Relaxed structures from a DFT study of S on As's site at the As core of the Lomer edge dislocation in GaAs (F-43m)

They can include metastable forms and reference structures, such as a clean host or a free molecule. Learned potentials proposed many of the starting structures, and made any amorphous part.

The defect in the dipole's cell (As279Ga280S, net moment 1 μB), relaxed in r2SCAN:
560
Lattice="19.9079 -20.1493 -2.0116 19.9108 20.1493 1.9971 0 0 16.0337" pbc="T T T"
Ga 19.916 -18.004 -0.009
As 22.017 -16.566 -0.01
As 18.043 -16.479 -0.007
Ga 24.431 -12.288 -0.01
Ga 20.447 -12.241 -0.008
Ga 16.545 -12.122 -0.007
Ga 12.63 -11.96 -0.005
As 26.507 -10.892 -0.011
As 22.457 -10.808 -0.009
As 10.611 -10.669 -0.004
As 14.637 -10.667 -0.006
As 18.535 -10.749 -0.007
Ga 8.632 -6.673 -0.003
Ga 12.597 -6.668 -0.005
Ga 16.498 -6.557 -0.006
Ga 20.369 -6.472 -0.008
Ga 24.382 -6.467 -0.01
Ga 28.471 -6.393 -0.012
Ga 32.568 -6.39 -0.012
As 10.612 -5.36 -0.004
As 6.725 -5.223 -0.003
As 14.503 -5.22 -0.005
As 18.356 -5.034 -0.007
As 22.32 -5.026 -0.009
As 26.361 -4.978 -0.009
As 34.683 -4.978 -0.015
As 30.518 -4.872 -0.013
Ga 9.397 -1.236 -0.004
Ga 11.832 -1.236 -0.004
Ga 5.55 -0.821 -0.001
Ga 15.679 -0.819 -0.006
Ga 1.537 -0.739 0.001
Ga 19.694 -0.739 -0.008
Ga 23.735 -0.697 -0.008
Ga 37.313 -0.681 -0.003
Ga 27.815 -0.624 -0.009
Ga 33.245 -0.645 -0.008
As 19.547 -19.399 1.998
Ga 18.311 -15.088 2.009
Ga 22.257 -15.145 1.995
As 20.336 -13.663 1.997
As 24.342 -13.742 1.993
As 16.482 -13.526 1.979
Ga 18.53 -9.354 1.998
Ga 22.458 -9.362 1.996
Ga 26.499 -9.403 1.993
Ga 10.614 -9.327 2.002
Ga 14.626 -9.322 2.001
As 8.604 -8.016 2.002
As 12.621 -8.011 1.999
As 16.578 -7.928 1.998
As 20.471 -7.898 1.996
As 24.467 -7.928 1.994
As 28.505 -7.888 1.993
Ga 10.614 -4.027 2
Ga 6.843 -3.862 2.001
Ga 14.386 -3.858 2
Ga 18.161 -3.62 1.997
Ga 22.131 -3.593 1.995
Ga 26.223 -3.52 1.995
Ga 34.819 -3.525 1.991
Ga 30.51 -3.38 1.993
As 8.789 -2.51 2
As 12.438 -2.511 2
As 5.118 -2.213 2.002
As 16.111 -2.211 1.998
As 20.05 -2.145 1.997
As 24.061 -2.117 1.996
As 36.981 -2.113 1.989
As 28.222 -2.02 1.994
As 32.818 -2.028 1.992
Ga 8.175 1.909 2.002
Ga 13.05 1.91 1.999
Ga 4.036 2.098 2.003
Ga 17.182 2.1 1.997
Ga 21.199 2.148 1.997
Ga 25.133 2.211 1.995
Ga 35.922 2.216 1.991
Ga 28.818 2.685 1.995
Ga 32.255 2.676 1.991
As 10.612 3.104 2
As 6.227 3.465 2.002
As 14.993 3.467 1.999
As 19.102 3.584 1.998
As 23.072 3.645 1.996
As 26.788 3.931 1.994
S 34.25 3.93 1.991
As 30.553 4.296 1.993
Ga 8.598 7.714 2
Ga 12.631 7.714 2
Ga 16.708 7.863 1.999
Ga 20.696 7.904 1.996
Ga 24.593 8.009 1.995
Ga 28.507 8.172 1.994
As 10.614 9.237 2
As 14.629 9.259 1.999
As 18.683 9.34 1.997
As 22.607 9.399 1.996
As 26.501 9.472 1.994
Ga 24.641 13.589 1.995
Ga 16.755 13.682 1.999
Ga 20.767 13.679 1.997
As 18.815 15.128 1.998
As 22.782 15.115 1.996
Ga 19.956 -18.002 4.004
As 22.046 -16.565 4
As 18.088 -16.498 4.008
Ga 24.43 -12.288 3.998
Ga 20.446 -12.242 4.003
Ga 16.536 -12.144 4.002
Ga 12.639 -11.985 4.005
As 26.507 -10.892 3.997
As 18.527 -10.76 3.995
As 22.456 -10.808 3.999
As 10.62 -10.683 3.998
As 14.637 -10.676 4
Ga 8.631 -6.674 4.006
Ga 12.597 -6.669 4.004
Ga 16.498 -6.558 4.003
Ga 20.369 -6.472 4
Ga 24.382 -6.467 3.998
Ga 28.471 -6.393 3.998
Ga 32.569 -6.39 3.996
As 10.613 -5.36 4.004
As 6.725 -5.223 4.005
As 14.503 -5.221 4.003
As 18.356 -5.034 4.001
As 22.32 -5.026 3.999
As 26.361 -4.978 3.999
As 34.683 -4.978 3.995
As 30.518 -4.872 3.998
Ga 9.397 -1.236 4.004
Ga 11.832 -1.236 4.005
Ga 5.551 -0.822 4.006
Ga 15.679 -0.819 4.002
Ga 1.537 -0.739 4.006
Ga 19.694 -0.739 4.001
Ga 23.735 -0.698 4.001
Ga 37.314 -0.681 3.981
Ga 27.815 -0.624 3.996
Ga 33.244 -0.646 3.993
As 7.746 0.529 4.006
As 13.481 0.529 4.003
As 3.673 0.696 4.009
As 17.556 0.697 4.001
As 21.591 0.747 4.001
As 25.625 0.828 4
As 35.414 0.854 3.994
As 29.303 1.342 3.994
As 31.8 1.34 4.007
Ga 10.615 4.63 4.004
Ga 6.4 4.907 4.005
Ga 14.83 4.909 4.003
Ga 18.884 5.008 4.002
Ga 22.844 5.058 4
Ga 26.675 5.302 3.999
Ga 34.373 5.324 4.025
Ga 30.513 5.575 4.012
As 8.579 6.209 4.004
As 12.649 6.21 4.003
As 16.795 6.41 4.003
As 20.809 6.482 4
As 24.663 6.631 3.999
As 28.51 6.838 3.998
As 32.528 6.829 3.979
Ga 10.613 10.741 4.004
Ga 14.638 10.749 4.004
Ga 18.681 10.786 4.002
Ga 22.607 10.793 4
Ga 26.512 10.818 3.999
As 16.671 12.221 4.002
As 24.56 12.219 3.999
As 12.629 12.264 4.004
As 20.665 12.254 4.001
Ga 22.978 16.527 4
Ga 19.006 16.56 4.002
As 21.089 18.005 4.001
As 19.554 -19.401 6.006
Ga 18.308 -15.083 6.011
Ga 22.262 -15.141 6.004
As 20.339 -13.663 6.006
As 24.347 -13.74 6.002
As 16.48 -13.518 6.006
Ga 18.527 -9.361 6.002
Ga 22.459 -9.362 6.004
Ga 26.499 -9.403 6.001
Ga 10.618 -9.336 6.005
Ga 14.626 -9.329 6.007
As 8.608 -8.022 6.007
As 12.622 -8.016 6.006
As 16.577 -7.932 6.005
As 20.469 -7.902 6.002
As 24.467 -7.928 6.003
As 28.505 -7.888 6.002
Ga 10.614 -4.028 6.009
Ga 6.844 -3.863 6.01
Ga 14.386 -3.86 6.008
Ga 18.161 -3.621 6.006
Ga 22.131 -3.595 6.004
Ga 26.223 -3.519 6.002
Ga 34.819 -3.518 5.997
Ga 30.514 -3.374 6.002
As 8.79 -2.511 6.008
As 12.438 -2.512 6.009
As 5.119 -2.213 6.011
As 16.11 -2.212 6.006
As 20.049 -2.145 6.005
As 24.059 -2.118 6.005
As 36.978 -2.101 5.989
As 28.22 -2.018 6.002
As 32.82 -2.019 6.002
Ga 8.184 1.91 6.01
Ga 13.05 1.91 6.007
Ga 4.057 2.098 6.013
Ga 17.179 2.1 6.005
Ga 21.192 2.147 6.005
Ga 25.119 2.209 6.004
Ga 35.955 2.208 6.009
Ga 28.793 2.673 6.002
Ga 32.258 2.676 6.017
As 10.615 3.104 6.008
As 6.24 3.466 6.01
As 14.992 3.467 6.007
As 19.098 3.585 6.006
As 23.063 3.646 6.005
As 26.771 3.929 6.002
As 34.289 3.915 5.994
As 30.527 4.273 6.009
Ga 8.599 7.714 6.008
Ga 12.631 7.714 6.008
Ga 16.708 7.863 6.007
Ga 20.697 7.904 6.005
Ga 24.593 8.009 6.004
Ga 28.508 8.171 6.004
As 10.614 9.237 6.008
As 14.629 9.259 6.008
As 18.683 9.34 6.006
As 22.607 9.398 6.004
As 26.501 9.472 6.002
Ga 24.641 13.588 6.003
Ga 16.756 13.682 6.007
Ga 20.767 13.679 6.005
As 18.815 15.128 6.005
As 22.782 15.115 6.004
Ga 19.955 -18 8.008
As 22.047 -16.565 8.007
As 18.086 -16.498 8.01
Ga 24.433 -12.286 8.007
Ga 20.449 -12.24 8.009
Ga 16.546 -12.135 8.01
Ga 12.632 -11.976 8.012
As 26.509 -10.891 8.006
As 18.534 -10.752 8.01
As 22.459 -10.807 8.008
As 10.615 -10.676 8.013
As 14.638 -10.676 8.011
Ga 8.635 -6.68 8.013
Ga 12.597 -6.673 8.011
Ga 16.498 -6.562 8.011
Ga 20.367 -6.477 8.008
Ga 24.382 -6.467 8.007
Ga 28.472 -6.391 8.006
Ga 32.57 -6.387 8.004
As 10.613 -5.362 8.012
As 6.728 -5.227 8.013
As 14.502 -5.224 8.011
As 18.355 -5.036 8.009
As 22.318 -5.029 8.008
As 26.361 -4.977 8.007
As 34.684 -4.975 8.002
As 30.519 -4.87 8.006
Ga 9.398 -1.237 8.012
Ga 11.832 -1.236 8.013
Ga 5.554 -0.822 8.015
Ga 15.678 -0.819 8.01
Ga 1.542 -0.739 8.017
Ga 19.691 -0.74 8.009
Ga 23.728 -0.698 8.009
Ga 37.322 -0.694 8.002
Ga 27.803 -0.626 8.007
Ga 33.246 -0.629 8.005
As 7.749 0.53 8.014
As 13.481 0.53 8.011
As 3.678 0.696 8.017
As 17.554 0.697 8.009
As 21.586 0.747 8.01
As 25.616 0.826 8.008
As 35.436 0.832 8.007
As 29.278 1.337 8.008
As 31.767 1.332 8.009
Ga 10.617 4.63 8.012
Ga 6.404 4.909 8.014
Ga 14.83 4.909 8.011
Ga 18.883 5.008 8.01
Ga 22.842 5.059 8.009
Ga 26.675 5.303 8.007
Ga 34.376 5.312 8.004
Ga 30.521 5.577 8.011
As 8.582 6.21 8.013
As 12.65 6.21 8.012
As 16.794 6.41 8.011
As 20.808 6.483 8.009
As 24.662 6.632 8.008
As 28.513 6.836 8.007
As 32.534 6.833 8.005
Ga 10.614 10.742 8.013
Ga 14.638 10.749 8.012
Ga 18.681 10.786 8.01
Ga 22.607 10.793 8.008
Ga 26.512 10.818 8.007
As 16.672 12.222 8.011
As 24.561 12.219 8.007
As 12.63 12.264 8.013
As 20.666 12.254 8.009
Ga 22.978 16.528 8.008
Ga 19.002 16.567 8.004
As 21.089 18.008 8.008
As 19.554 -19.401 10.011
Ga 18.308 -15.083 10.009
Ga 22.262 -15.141 10.011
As 20.339 -13.663 10.012
As 24.347 -13.74 10.011
As 16.48 -13.518 10.014
Ga 18.527 -9.361 10.017
Ga 22.459 -9.362 10.013
Ga 26.499 -9.402 10.01
Ga 10.618 -9.336 10.02
Ga 14.626 -9.329 10.014
As 8.608 -8.021 10.02
As 12.622 -8.016 10.017
As 16.577 -7.932 10.016
As 20.469 -7.901 10.015
As 24.467 -7.928 10.012
As 28.505 -7.887 10.01
Ga 10.614 -4.028 10.016
Ga 6.845 -3.863 10.016
Ga 14.386 -3.86 10.015
Ga 18.161 -3.622 10.013
Ga 22.13 -3.595 10.011
Ga 26.222 -3.521 10.012
Ga 34.821 -3.519 10.007
Ga 30.518 -3.372 10.01
As 8.79 -2.511 10.016
As 12.438 -2.513 10.017
As 5.12 -2.214 10.018
As 16.11 -2.212 10.014
As 20.049 -2.146 10.013
As 24.058 -2.118 10.013
As 36.986 -2.114 10.006
As 28.219 -2.02 10.01
As 32.824 -2.019 10.009
Ga 8.185 1.91 10.018
Ga 13.049 1.91 10.015
Ga 4.058 2.099 10.02
Ga 17.178 2.1 10.014
Ga 21.19 2.147 10.014
Ga 25.116 2.21 10.012
Ga 35.944 2.215 10.008
Ga 28.787 2.677 10.012
Ga 32.26 2.676 10.007
As 10.616 3.104 10.017
As 6.242 3.467 10.018
As 14.991 3.467 10.015
As 19.096 3.585 10.015
As 23.06 3.646 10.013
As 26.766 3.931 10.011
As 34.285 3.929 10.008
As 30.525 4.272 10.01
Ga 8.6 7.714 10.017
Ga 12.632 7.715 10.017
Ga 16.708 7.864 10.016
Ga 20.696 7.905 10.013
Ga 24.592 8.009 10.013
Ga 28.507 8.172 10.01
As 10.615 9.238 10.017
As 14.63 9.26 10.017
As 18.683 9.341 10.015
As 22.606 9.399 10.013
As 26.5 9.472 10.012
Ga 24.641 13.588 10.011
Ga 16.756 13.684 10.014
Ga 20.766 13.681 10.011
As 18.814 15.132 10.01
As 22.783 15.115 10.012
Ga 19.957 -18.002 12.013
As 22.046 -16.565 12.014
As 18.089 -16.498 12.012
Ga 24.43 -12.288 12.015
Ga 20.446 -12.242 12.016
Ga 16.536 -12.144 12.017
Ga 12.639 -11.985 12.019
As 26.507 -10.892 12.014
As 18.527 -10.759 12.024
As 22.456 -10.808 12.017
As 10.62 -10.683 12.027
As 14.637 -10.676 12.022
Ga 8.631 -6.673 12.021
Ga 12.597 -6.669 12.019
Ga 16.498 -6.558 12.018
Ga 20.369 -6.472 12.017
Ga 24.383 -6.466 12.016
Ga 28.472 -6.391 12.014
Ga 32.57 -6.387 12.013
As 10.613 -5.36 12.021
As 6.725 -5.223 12.022
As 14.503 -5.221 12.02
As 18.356 -5.034 12.018
As 22.32 -5.026 12.016
As 26.361 -4.977 12.017
As 34.684 -4.975 12.012
As 30.519 -4.87 12.013
Ga 9.398 -1.237 12.02
Ga 11.832 -1.237 12.021
Ga 5.554 -0.822 12.023
Ga 15.678 -0.82 12.018
Ga 1.542 -0.739 12.024
Ga 19.691 -0.74 12.017
Ga 23.728 -0.698 12.017
Ga 37.322 -0.694 12.009
Ga 27.803 -0.626 12.014
Ga 33.246 -0.629 12.013
As 7.749 0.529 12.022
As 13.481 0.529 12.019
As 3.678 0.696 12.024
As 17.554 0.697 12.017
As 21.586 0.746 12.017
As 25.615 0.826 12.015
As 35.436 0.832 12.009
As 29.278 1.337 12.015
As 31.767 1.332 12.006
Ga 10.617 4.63 12.021
Ga 6.404 4.909 12.023
Ga 14.83 4.909 12.02
Ga 18.883 5.008 12.019
Ga 22.842 5.059 12.017
Ga 26.676 5.303 12.016
Ga 34.376 5.312 12.012
Ga 30.521 5.577 12.008
As 8.582 6.21 12.022
As 12.65 6.21 12.021
As 16.794 6.41 12.02
As 20.807 6.483 12.018
As 24.662 6.631 12.017
As 28.513 6.836 12.014
As 32.534 6.833 12.012
Ga 10.614 10.743 12.021
Ga 14.638 10.751 12.021
Ga 18.681 10.788 12.019
Ga 22.605 10.796 12.017
Ga 26.511 10.818 12.016
As 16.672 12.224 12.019
As 24.561 12.22 12.016
As 12.63 12.266 12.021
As 20.664 12.258 12.018
Ga 22.98 16.527 12.017
Ga 19.008 16.558 12.019
As 21.091 18.005 12.017
As 19.547 -19.399 14.019
Ga 18.311 -15.089 14.011
Ga 22.257 -15.145 14.02
As 20.335 -13.663 14.022
As 24.342 -13.742 14.02
As 16.482 -13.526 14.041
Ga 18.53 -9.354 14.021
Ga 22.458 -9.362 14.02
Ga 26.499 -9.402 14.018
Ga 10.615 -9.327 14.023
Ga 14.626 -9.321 14.021
As 8.604 -8.016 14.026
As 12.621 -8.011 14.024
As 16.578 -7.928 14.023
As 20.472 -7.898 14.021
As 24.467 -7.928 14.02
As 28.505 -7.887 14.018
Ga 10.614 -4.027 14.025
Ga 6.843 -3.861 14.026
Ga 14.386 -3.859 14.024
Ga 18.161 -3.62 14.022
Ga 22.131 -3.593 14.021
Ga 26.223 -3.519 14.021
Ga 34.819 -3.518 14.018
Ga 30.515 -3.374 14.017
As 8.789 -2.51 14.025
As 12.438 -2.511 14.026
As 5.118 -2.213 14.028
As 16.11 -2.211 14.023
As 20.049 -2.145 14.022
As 24.06 -2.117 14.021
As 36.978 -2.101 14.022
As 28.221 -2.018 14.019
As 32.82 -2.019 14.016
Ga 8.184 1.909 14.026
Ga 13.05 1.91 14.024
Ga 4.057 2.098 14.028
Ga 17.179 2.1 14.022
Ga 21.192 2.147 14.022
Ga 25.119 2.209 14.02
Ga 35.956 2.208 14.006
Ga 28.793 2.673 14.022
Ga 32.259 2.676 13.998
As 10.615 3.104 14.025
As 6.24 3.466 14.027
As 14.992 3.467 14.024
As 19.098 3.584 14.023
As 23.063 3.646 14.021
As 26.771 3.929 14.02
As 34.289 3.916 14.022
As 30.526 4.273 14.01
Ga 8.599 7.714 14.026
Ga 12.632 7.715 14.025
Ga 16.708 7.863 14.024
Ga 20.696 7.905 14.022
Ga 24.593 8.009 14.02
Ga 28.508 8.172 14.017
As 10.615 9.237 14.025
As 14.629 9.26 14.025
As 18.683 9.341 14.022
As 22.607 9.399 14.021
As 26.501 9.472 14.02
Ga 24.64 13.589 14.02
Ga 16.756 13.685 14.025
Ga 20.765 13.682 14.024
As 18.814 15.133 14.027
As 22.782 15.116 14.022
As 7.746 0.529 16.03
As 13.481 0.53 16.028
As 3.672 0.696 16.032
As 17.556 0.697 16.026
As 21.591 0.747 16.026
As 25.626 0.828 16.024
As 35.414 0.855 16.022
As 29.303 1.342 16.03
As 31.8 1.34 16.008
Ga 10.615 4.63 16.03
Ga 6.4 4.907 16.032
Ga 14.83 4.909 16.028
Ga 18.884 5.008 16.027
Ga 22.843 5.058 16.026
Ga 26.675 5.302 16.023
Ga 34.373 5.324 15.99
Ga 30.513 5.575 16.007
As 8.579 6.209 16.03
As 12.649 6.21 16.029
As 16.795 6.41 16.028
As 20.809 6.482 16.026
As 24.663 6.631 16.025
As 28.51 6.838 16.023
As 32.527 6.829 16.039
Ga 10.614 10.742 16.029
Ga 14.638 10.749 16.029
Ga 18.681 10.786 16.027
Ga 22.607 10.793 16.025
Ga 26.512 10.819 16.024
As 16.671 12.222 16.028
As 24.561 12.219 16.024
As 12.629 12.264 16.029
As 20.665 12.254 16.026
Ga 22.977 16.529 16.026
Ga 19.002 16.567 16.033
As 21.089 18.008 16.027
